Relaxed structures from a DFT study of interstitial H in SiGe (F-43m); an ordered alloy

They can include metastable forms, forms that only their symmetry keeps from distorting, and reference structures, such as a clean host or a free molecule. Many lattices were held, and may come from another functional. Learned potentials proposed many of the starting structures, and made any amorphous part.

A supercell with the defect (108 Ge, 1 H and 108 Si atoms, charge -1), relaxed in r2SCAN:
217
Lattice="-0.0001 0 -16.6403 16.6402 0 0.0001 0 -16.6402 0" pbc="T T T"
Ge 2.787 -13.865 -16.631
Ge 5.545 -11.107 -16.631
Ge 8.321 -8.323 -16.637
Ge 13.875 -8.326 -16.634
Ge 0.006 -5.556 -16.634
Ge 0.003 -0.001 -16.637
H 0.185 -8.506 -16.455
Si 1.113 -9.434 -15.527
Si 12.474 -15.258 -15.255
Si 1.386 -15.249 -15.254
Si 6.925 -15.245 -15.251
Si 9.705 -12.48 -15.253
Si 6.928 -9.706 -15.254
Si 12.48 -9.706 -15.254
Si 9.708 -6.934 -15.253
Si 1.386 -4.16 -15.254
Si 6.938 -4.154 -15.255
Si 4.16 -1.386 -15.253
Si 9.703 -1.383 -15.253
Si 15.254 -1.388 -15.253
Si 15.245 -12.51 -15.247
Si 4.115 -12.435 -15.224
Si 4.19 -6.925 -15.247
Si 15.254 -6.934 -15.238
Si 12.475 -4.155 -15.25
Ge 2.635 -10.954 -14.005
Ge 2.774 -16.636 -13.866
Ge 8.316 -16.636 -13.869
Ge 0.009 -13.865 -13.853
Ge 11.094 -13.867 -13.865
Ge 5.529 -13.849 -13.877
Ge 8.316 -11.094 -13.866
Ge 13.873 -11.093 -13.867
Ge 5.545 -8.329 -13.853
Ge 11.095 -8.322 -13.863
Ge 2.773 -5.553 -13.867
Ge 8.319 -5.549 -13.866
Ge 13.862 -5.542 -13.872
Ge 0.001 -2.775 -13.863
Ge 5.546 -2.774 -13.865
Ge 11.089 -2.769 -13.868
Ge 13.868 0.001 -13.866
Ge 16.605 -8.285 -13.786
Si 9.703 -15.251 -12.481
Si 15.258 -15.254 -12.479
Si 4.158 -15.244 -12.482
Si 6.924 -12.478 -12.482
Si 12.484 -12.479 -12.481
Si 1.416 -12.435 -12.525
Si 4.115 -9.736 -12.525
Si 9.705 -9.707 -12.48
Si 15.245 -9.713 -12.451
Si 1.393 -6.925 -12.451
Si 6.934 -6.938 -12.479
Si 12.48 -6.929 -12.48
Si 4.159 -4.164 -12.481
Si 9.705 -4.159 -12.481
Si 15.249 -4.16 -12.48
Si 1.387 -1.386 -12.48
Si 6.931 -1.384 -12.481
Si 12.479 -1.385 -12.481
Ge 5.544 -16.636 -11.096
Ge 11.091 -16.638 -11.095
Ge 8.316 -13.864 -11.096
Ge 13.87 -13.868 -11.092
Ge 2.763 -13.849 -11.111
Ge 0.009 -11.107 -11.096
Ge 5.529 -11.083 -11.111
Ge 11.094 -11.095 -11.094
Ge 2.787 -8.329 -11.095
Ge 8.321 -8.322 -11.09
Ge 13.858 -8.321 -11.086
Ge 5.548 -5.55 -11.092
Ge 0.001 -5.538 -11.086
Ge 11.092 -5.548 -11.092
Ge 2.775 -2.774 -11.094
Ge 8.318 -2.771 -11.095
Ge 13.868 -2.772 -11.092
Ge 0.001 -0.001 -11.09
Si 6.931 -15.251 -9.709
Si 12.479 -15.253 -9.707
Si 1.389 -15.245 -9.715
Si 4.158 -12.478 -9.717
Si 9.703 -12.479 -9.709
Si 15.258 -12.481 -9.706
Si 1.386 -9.706 -9.712
Si 6.925 -9.71 -9.715
Si 12.474 -9.706 -9.703
Si 4.161 -6.938 -9.706
Si 9.706 -6.933 -9.705
Si 15.254 -6.934 -9.706
Si 1.385 -4.154 -9.703
Si 6.933 -4.159 -9.707
Si 12.48 -4.16 -9.707
Si 4.159 -1.384 -9.709
Si 9.706 -1.386 -9.707
Si 15.253 -1.386 -9.705
Ge 2.771 -16.636 -8.324
Ge 8.318 -16.638 -8.322
Ge 0.001 -13.871 -8.319
Ge 5.544 -13.864 -8.324
Ge 11.091 -13.866 -8.322
Ge 2.774 -11.094 -8.324
Ge 8.316 -11.091 -8.324
Ge 13.868 -11.095 -8.321
Ge 0.003 -8.323 -8.319
Ge 5.551 -8.322 -8.319
Ge 11.092 -8.321 -8.316
Ge 2.775 -5.549 -8.321
Ge 8.321 -5.546 -8.319
Ge 13.868 -5.548 -8.318
Ge 0.001 -2.772 -8.316
Ge 5.545 -2.771 -8.322
Ge 11.094 -2.774 -8.32
Ge 13.866 -0.001 -8.319
Si 4.159 -15.251 -6.937
Si 9.706 -15.253 -6.934
Si 15.253 -15.255 -6.934
Si 1.387 -12.48 -6.935
Si 6.931 -12.479 -6.937
Si 12.479 -12.48 -6.935
Si 4.16 -9.707 -6.935
Si 9.703 -9.707 -6.937
Si 15.254 -9.707 -6.932
Si 1.387 -6.934 -6.932
Si 6.935 -6.933 -6.934
Si 12.481 -6.935 -6.932
Si 4.16 -4.159 -6.935
Si 9.708 -4.16 -6.932
Si 15.255 -4.161 -6.932
Si 1.387 -1.383 -6.937
Si 6.933 -1.386 -6.934
Si 12.48 -1.388 -6.932
Ge 11.089 -11.092 -5.551
Ge 2.772 -2.769 -5.551
Ge 5.545 -16.638 -5.549
Ge 2.775 -13.867 -5.546
Ge 8.318 -13.866 -5.549
Ge 13.868 -13.869 -5.548
Ge 0.001 -11.097 -5.545
Ge 5.546 -11.095 -5.546
Ge 2.777 -8.322 -5.545
Ge 8.324 -8.321 -5.549
Ge 13.868 -8.322 -5.543
Ge 0.001 -5.548 -5.543
Ge 5.548 -5.548 -5.548
Ge 11.096 -5.548 -5.544
Ge 8.32 -2.774 -5.546
Ge 13.868 -2.776 -5.544
Ge 0.001 -0.004 -5.548
Ge 11.094 0 -5.546
Si 1.385 -15.258 -4.166
Si 6.933 -15.253 -4.161
Si 12.48 -15.253 -4.16
Si 4.159 -12.479 -4.156
Si 9.705 -12.48 -4.161
Si 15.249 -12.48 -4.16
Si 1.386 -9.706 -4.16
Si 6.938 -9.706 -4.166
Si 12.475 -9.711 -4.165
Si 4.16 -6.929 -4.16
Si 9.709 -6.935 -4.159
Si 15.26 -6.94 -4.155
Si 1.39 -4.155 -4.166
Si 6.933 -4.16 -4.16
Si 12.483 -4.163 -4.157
Si 4.16 -1.385 -4.161
Si 9.708 -1.388 -4.16
Si 15.255 -1.389 -4.159
Ge 0.001 -13.874 -2.782
Ge 5.548 -13.869 -2.77
Ge 11.092 -13.868 -2.772
Ge 2.773 -11.093 -2.767
Ge 8.319 -11.095 -2.772
Ge 13.862 -11.089 -2.778
Ge 0.006 -8.326 -2.765
Ge 5.554 -8.321 -2.782
Ge 11.097 -8.322 -2.772
Ge 13.871 -5.551 -2.769
Ge 2.768 -5.542 -2.778
Ge 8.322 -5.548 -2.772
Ge 0.001 -2.777 -2.772
Ge 5.548 -2.772 -2.772
Ge 11.096 -2.776 -2.772
Ge 2.775 0.001 -2.772
Ge 8.321 -0.001 -2.774
Ge 13.868 -0.002 -2.772
Si 4.161 -15.254 -1.383
Si 9.706 -15.255 -1.387
Si 15.254 -15.255 -1.386
Si 1.393 -12.51 -1.395
Si 6.934 -12.481 -1.383
Si 12.48 -12.48 -1.391
Si 4.19 -9.713 -1.395
Si 9.708 -9.707 -1.386
Si 15.254 -9.722 -1.386
Si 1.402 -6.934 -1.386
Si 6.934 -6.934 -1.386
Si 12.485 -6.94 -1.38
Si 4.16 -4.16 -1.391
Si 9.709 -4.161 -1.386
Si 15.26 -4.165 -1.38
Si 1.387 -1.388 -1.386
Si 6.935 -1.386 -1.387
Si 12.481 -1.389 -1.386
Ge 8.321 -13.871 0.002
Ge 13.858 -13.874 0.001
Ge 16.605 -11.174 -0.035
Ge 11.095 -11.097 0.001
Ge 2.854 -8.285 -0.035
Ge 5.554 -5.538 0.001
Ge 11.097 -5.548 0.002
Ge 2.777 -2.776 0.001
Ge 8.324 -2.772 0.001
Ge 13.868 -2.777 0.002
Ge 5.551 -0.001 0.002
Ge 11.092 -0.004 0.001
